Computed properties of Zr4BTe4 (C2/m)

The starting structure is a guess, made by putting other elements into another crystal's structure, and relaxing or resizing it with learned potentials.

Our DFT code relaxed the cell in PBEsol, with our DFT code's soft PAW datasets, plane waves to 420 eV, Gaussian smearing of 0.1 eV. That geometry also served for the hybrid HSE06 (our DFT code) and the hybrid HSEsol (our DFT code). A copy was also relaxed with the machine-learned potential PET-OMAD-S.

Computing times, on virtual CPUs of a shared AMD EPYC server
Method | k-points | One run
PBEsol (our DFT code) | 8×8×8 | 1.8 min on 1 CPU
r2SCAN (VASP) | 8×8×8 | not given
HSE06 (our DFT code) | 8×8×8 | 65 s on 16 CPUs
HSEsol (our DFT code) | 8×8×8 | 60 s on 16 CPUs
PET-OMAD-S | n/a | under 1 s on 1 CPU
One run is the wall time to compute the 9-atom cell from scratch, at fixed geometry with those k-points, plus any analysis of its bands, orbitals and charges, which differs between methods.

HSE06 tends to make a metal's bands too wide and its moments too large, so a GGA is often nearer to measurement. HSEsol tends to make a metal's bands too wide and its moments too large, so a GGA is often nearer to measurement. HSEsol is HSE06's screened hybrid on PBEsol in place of PBE. The density of states is a broadened average over interpolated bands, and can be 20% or more from the value at the Fermi level itself.

Property | Method and value
Formation energy (eV/atom) | PBEsol gives −0.945, PET-OMAD-S gives −0.945
Volume per atom (Å³) | PBEsol gives 23.35, PET-OMAD-S gives 23.32
Bulk modulus (GPa) | PBEsol gives 65, PET-OMAD-S gives 58
Density of states at E_F (states/eV per atom) | PBEsol gives 0.35, HSE06 gives 0.25, HSEsol gives 0.25
Shear modulus (GPa) | PBEsol gives 49, PET-OMAD-S gives 42
Debye temperature from elasticity (K) | PBEsol gives 305, PET-OMAD-S gives 282
Highest phonon at Γ (cm⁻¹) | PBEsol gives 560, PET-OMAD-S gives 567

It has no band gap in PBEsol, and the states at the Fermi level are mainly Zr d. It has none in HSE06 or HSEsol either.

At 0 K, PBEsol finds no imaginary vibration at the zone centre.

The crystal is monoclinic (C2/m). Its primitive cell in POSCAR format:
Zr4BTe4
1.0
0 -3.7456 0
-6.6943 1.8728 -0.0105
-1.5528 1.8728 -8.3837
B Zr Te
1 4 4
Direct
0 0 0
0.8285 0.9116 0.7453
0.1715 0.0884 0.2547
0.5752 0.2297 0.9207
0.4248 0.7703 0.0793
0.8129 0.4225 0.2033
0.1871 0.5775 0.7967
0.6024 0.7918 0.4131
0.3976 0.2082 0.5869